Relaxed structures: P42/mnm RuIn3(001) on Fm-3m SrO(100)

1 cell of RuIn3(001) on 4 of SrO(100), with [010] along [011]; the film is strained by +3.9% and +3.9% in the plane and −3.7% along its normal. The learned potential PET-MAD placed the film on the substrate, for up to three pairs of terminations. DFT then relaxed up to 6 Å on each side of the interface, with the rest of the substrate held and the rest of the film rigid, and the same atoms of each slab alone.

The interface (42 In, 28 O, 14 Ru and 28 Sr atoms), relaxed in r2SCAN+rVV10:
112
Lattice="7.2816 0 0 0 7.2816 0 0 0 56" pbc="T T F"
Sr 0 0 7.302
Sr 3.64 0 7.302
Sr 0 3.641 7.302
Sr 3.64 3.641 7.302
O 1.819 1.816 7.373
O 5.46 1.816 7.373
O 1.819 5.457 7.373
O 5.46 5.457 7.373
O 3.639 0.001 9.854
O 7.28 0.001 9.854
Sr 1.821 1.822 9.852
Sr 5.462 1.822 9.852
O 3.639 3.642 9.854
O 7.28 3.642 9.854
Sr 1.821 5.463 9.852
Sr 5.462 5.463 9.852
Sr 0 0 12.434
Sr 3.641 0 12.434
O 1.82 1.82 12.434
O 5.461 1.82 12.434
Sr 0 3.641 12.434
Sr 3.641 3.641 12.434
O 1.82 5.461 12.434
O 5.461 5.461 12.434
O 0 0 15.008
O 3.641 0 15.008
Sr 1.82 1.82 15.008
Sr 5.461 1.82 15.008
O 0 3.641 15.008
O 3.641 3.641 15.008
Sr 1.82 5.461 15.008
Sr 5.461 5.461 15.008
Sr 0 0 17.582
Sr 3.641 0 17.582
O 1.82 1.82 17.582
O 5.461 1.82 17.582
Sr 0 3.641 17.582
Sr 3.641 3.641 17.582
O 1.82 5.461 17.582
O 5.461 5.461 17.582
Sr 5.467 1.794 20.107
Sr 5.458 5.489 20.126
O 3.606 0.005 20.184
Sr 1.796 1.813 20.174
O 3.623 3.636 20.161
O 7.278 3.652 20.166
Sr 1.81 5.472 20.181
O 0.015 7.275 20.166
O 5.448 1.797 22.516
O 5.427 5.482 22.57
Sr 3.682 0.019 22.735
O 1.761 1.87 22.728
Sr 3.756 3.592 22.668
Sr 7.154 3.662 22.665
O 1.841 5.463 22.754
Sr 7.183 0.008 22.904
In 1.566 2.207 24.985
In 2.179 5.145 24.99
In 3.955 0.952 26.292
In 6.873 4.66 26.25
Ru 6.481 2.018 26.432
Ru 1.327 7.214 26.395
In 6.329 7.073 27.913
In 1.286 2.119 28.099
In 4.864 3.436 28.102
In 2.698 5.716 28.156
In 3.879 0.952 29.813
Ru 2.707 3.47 29.831
In 0.192 4.63 29.816
Ru 4.976 5.72 29.79
In 2.737 5.727 31.443
In 4.953 3.472 31.453
In 1.339 2.057 31.636
In 6.363 7.123 31.639
In 3.853 0.95 33.299
Ru 6.368 2.111 33.294
In 0.217 4.589 33.299
Ru 1.337 7.078 33.296
In 1.339 2.057 34.953
In 6.371 7.121 34.958
In 4.955 3.471 35.134
In 2.739 5.727 35.15
In 3.861 0.958 36.799
Ru 2.691 3.465 36.799
In 0.205 4.584 36.801
Ru 5.005 5.717 36.801
In 4.953 3.472 38.461
In 2.737 5.727 38.451
In 1.339 2.057 38.644
In 6.363 7.123 38.647
In 3.853 0.95 40.307
Ru 6.368 2.111 40.303
In 0.217 4.589 40.307
Ru 1.337 7.078 40.304
In 1.339 2.057 41.961
In 6.371 7.121 41.966
In 4.955 3.471 42.142
In 2.739 5.727 42.158
In 3.864 0.946 43.821
Ru 2.706 3.447 43.762
In 0.196 4.604 43.8
Ru 4.986 5.729 43.767
In 4.96 3.491 45.433
In 2.709 5.623 45.45
In 1.33 2.075 45.555
In 6.339 7.085 45.671
Ru 1.331 7.132 47.057
Ru 6.329 2.184 47.236
In 3.896 0.535 47.316
In 0.208 4.681 47.43
In 1.296 1.898 48.741
In 4.347 3.128 48.706

The strained slab of P42/mnm RuIn3(001) alone (42 In and 14 Ru atoms), relaxed in r2SCAN+rVV10:
56
Lattice="7.2816 0 0 0 7.2816 0 0 0 38.4" pbc="T T F"
In 1.23 2.152 7.298
In 2.291 5.137 7.301
In 3.87 0.984 8.588
In 6.983 4.642 8.695
Ru 1.32 7.152 8.734
Ru 6.383 2.029 8.909
In 6.271 7.05 10.277
In 1.276 2.097 10.46
In 4.829 3.473 10.515
In 2.679 5.716 10.542
In 3.851 0.966 12.198
Ru 2.658 3.468 12.223
In 0.148 4.633 12.224
Ru 4.93 5.736 12.193
In 4.904 3.486 13.848
In 2.688 5.741 13.838
In 1.29 2.071 14.032
In 6.314 7.138 14.034
In 3.804 0.965 15.694
Ru 6.319 2.126 15.69
In 0.168 4.604 15.694
Ru 1.287 7.092 15.691
In 1.29 2.071 17.348
In 6.322 7.135 17.353
In 4.905 3.486 17.529
In 2.689 5.741 17.546
In 3.812 0.972 19.194
Ru 2.642 3.479 19.194
In 0.155 4.599 19.196
Ru 4.956 5.731 19.196
In 2.688 5.741 20.846
In 4.904 3.486 20.856
In 1.29 2.071 21.04
In 6.314 7.138 21.043
In 3.804 0.965 22.702
Ru 6.319 2.126 22.698
In 0.168 4.604 22.702
Ru 1.287 7.092 22.699
In 1.29 2.071 24.356
In 6.322 7.135 24.361
In 4.905 3.486 24.537
In 2.689 5.741 24.553
In 3.815 0.961 26.216
Ru 2.656 3.462 26.157
In 0.147 4.618 26.196
Ru 4.937 5.744 26.162
In 4.911 3.506 27.828
In 2.66 5.638 27.845
In 1.281 2.09 27.95
In 6.29 7.1 28.066
Ru 1.282 7.147 29.452
Ru 6.28 2.199 29.631
In 3.847 0.55 29.711
In 0.159 4.696 29.825
In 1.246 1.912 31.137
In 4.298 3.143 31.101

The interface (42 In, 28 O, 14 Ru and 28 Sr atoms), relaxed in r2SCAN+rVV10:
112
Lattice="7.2816 0 0 0 7.2816 0 0 0 56" pbc="T T F"
Sr 0 0 7.038
Sr 3.64 0 7.038
Sr 0 3.641 7.038
Sr 3.64 3.641 7.038
O 1.819 1.816 7.109
O 5.46 1.816 7.109
O 1.819 5.457 7.109
O 5.46 5.457 7.109
O 3.639 0.001 9.59
O 7.28 0.001 9.59
Sr 1.821 1.822 9.588
Sr 5.462 1.822 9.588
O 3.639 3.642 9.59
O 7.28 3.642 9.59
Sr 1.821 5.463 9.588
Sr 5.462 5.463 9.588
Sr 0 0 12.17
Sr 3.641 0 12.17
O 1.82 1.82 12.17
O 5.461 1.82 12.17
Sr 0 3.641 12.17
Sr 3.641 3.641 12.17
O 1.82 5.461 12.17
O 5.461 5.461 12.17
O 0 0 14.744
O 3.641 0 14.744
Sr 1.82 1.82 14.744
Sr 5.461 1.82 14.744
O 0 3.641 14.744
O 3.641 3.641 14.744
Sr 1.82 5.461 14.744
Sr 5.461 5.461 14.744
Sr 0 0 17.319
Sr 3.641 0 17.319
O 1.82 1.82 17.319
O 5.461 1.82 17.319
Sr 0 3.641 17.319
Sr 3.641 3.641 17.319
O 1.82 5.461 17.319
O 5.461 5.461 17.319
Sr 1.853 1.79 19.86
Sr 5.439 1.791 19.893
O 3.658 3.651 19.934
O 7.27 3.654 19.852
Sr 1.851 5.484 19.893
Sr 5.446 5.477 19.901
O 3.663 7.26 19.899
O 7.273 7.266 19.934
O 1.827 1.816 22.308
O 5.466 1.807 22.321
Sr 0.037 3.602 22.27
O 1.835 5.458 22.322
Sr 0.07 0.065 22.499
Sr 3.577 3.575 22.502
Sr 3.606 0.039 22.703
O 5.506 5.42 22.665
In 5.725 5.212 24.828
In 0.469 3.194 25.424
In 6.877 0.361 26.388
In 3.299 4.071 26.391
Ru 2.089 1.576 26.587
Ru 4.34 6.606 26.575
In 4.455 1.638 28.005
In 2.03 6.491 28.007
In 5.747 5.194 28.337
In 0.743 2.93 28.447
In 6.863 0.431 29.982
Ru 5.729 2.944 29.98
In 3.236 4.085 30.006
Ru 0.721 5.22 29.98
In 0.689 2.958 31.629
In 5.754 5.213 31.619
In 4.356 1.544 31.813
In 2.098 6.61 31.816
In 6.87 0.437 33.475
Ru 2.103 1.598 33.471
In 3.234 4.076 33.475
Ru 4.353 6.564 33.472
In 4.356 1.544 35.129
In 2.106 6.608 35.134
In 0.69 2.958 35.31
In 5.755 5.213 35.327
In 6.878 0.444 36.975
Ru 5.708 2.951 36.975
In 3.221 4.071 36.977
Ru 0.741 5.204 36.977
In 0.689 2.958 38.637
In 5.754 5.213 38.627
In 4.356 1.544 38.821
In 2.098 6.61 38.824
In 6.87 0.437 40.483
Ru 2.103 1.598 40.479
In 3.234 4.076 40.483
Ru 4.353 6.564 40.48
In 4.356 1.544 42.137
In 2.106 6.608 42.142
In 0.69 2.958 42.319
In 5.755 5.213 42.335
Ru 5.715 2.927 43.941
Ru 0.737 5.23 43.941
In 6.871 0.441 43.995
In 3.224 4.076 43.982
In 0.683 2.985 45.579
In 5.767 5.172 45.576
In 4.382 1.589 45.901
In 2.076 6.563 45.896
Ru 2.026 1.639 47.32
Ru 4.433 6.516 47.323
In 6.869 0.436 47.499
In 3.229 4.077 47.508
In 0.619 3.036 48.978
In 5.834 5.115 48.982

The strained slab of P42/mnm RuIn3(001) alone (42 In and 14 Ru atoms), relaxed in r2SCAN+rVV10:
56
Lattice="7.2816 0 0 0 7.2816 0 0 0 38.4" pbc="T T F"
In 0.67 2.998 7.155
In 5.817 5.131 7.153
In 6.885 0.422 8.66
In 3.245 4.064 8.662
Ru 2.09 1.577 8.826
Ru 4.398 6.551 8.826
In 4.413 1.593 10.285
In 2.077 6.535 10.286
In 0.71 2.965 10.578
In 5.78 5.164 10.576
In 6.889 0.425 12.216
Ru 5.742 2.92 12.214
In 3.243 4.061 12.238
Ru 0.746 5.208 12.214
In 5.773 5.197 13.843
In 0.708 2.942 13.853
In 4.375 1.527 14.037
In 2.117 6.593 14.04
In 6.889 0.421 15.7
Ru 2.123 1.581 15.695
In 3.253 4.059 15.699
Ru 4.372 6.548 15.696
In 4.375 1.527 17.353
In 2.125 6.591 17.358
In 0.709 2.941 17.535
In 5.774 5.197 17.551
In 6.897 0.428 19.199
Ru 5.727 2.935 19.199
In 3.241 4.054 19.201
Ru 0.76 5.187 19.201
In 0.708 2.942 20.861
In 5.773 5.197 20.851
In 4.375 1.527 21.045
In 2.117 6.593 21.048
In 6.889 0.421 22.708
Ru 2.123 1.581 22.703
In 3.253 4.059 22.707
Ru 4.372 6.548 22.704
In 4.375 1.527 24.361
In 2.125 6.591 24.366
In 0.709 2.941 24.543
In 5.774 5.197 24.559
In 6.89 0.424 26.22
Ru 5.734 2.91 26.166
In 3.243 4.059 26.206
Ru 0.756 5.213 26.165
In 0.703 2.968 27.803
In 5.787 5.155 27.8
In 4.401 1.573 28.125
In 2.095 6.546 28.12
Ru 2.045 1.622 29.544
Ru 4.452 6.499 29.547
In 6.888 0.419 29.723
In 3.248 4.06 29.732
In 0.638 3.019 31.202
In 5.853 5.098 31.206
